Relaxed surfaces of YAgBr4 (Cmmm)

Miller indices refer to the conventional cell with roughly a = 9.8 Å, b = 9.2 Å, c = 4.2 Å. A slab's termination, or an adsorbate's site, needn't be the most stable one. Unless it was free, the lattice is the bulk crystal's, which may come from another functional.

A (100) slab (3 Ag, 12 Br and 3 Y atoms), relaxed in r2SCAN:
18
Lattice="4.1845 0 0 0 9.2341 0 0 0 29.07" pbc="T T F"
Br 2.092 0 7.619
Y 0 0 9.493
Br 0 2.785 9.462
Br 0 6.449 9.462
Ag 2.092 4.617 9.685
Br 2.092 0 11.422
Br 2.092 4.617 12.634
Ag 2.092 0 14.535
Br 0 1.855 14.535
Y 0 4.617 14.535
Br 0 7.379 14.535
Br 2.092 4.617 16.436
Br 2.092 0 17.648
Ag 2.092 4.617 19.385
Y 0 0 19.577
Br 0 2.785 19.608
Br 0 6.449 19.608
Br 2.092 0 21.451
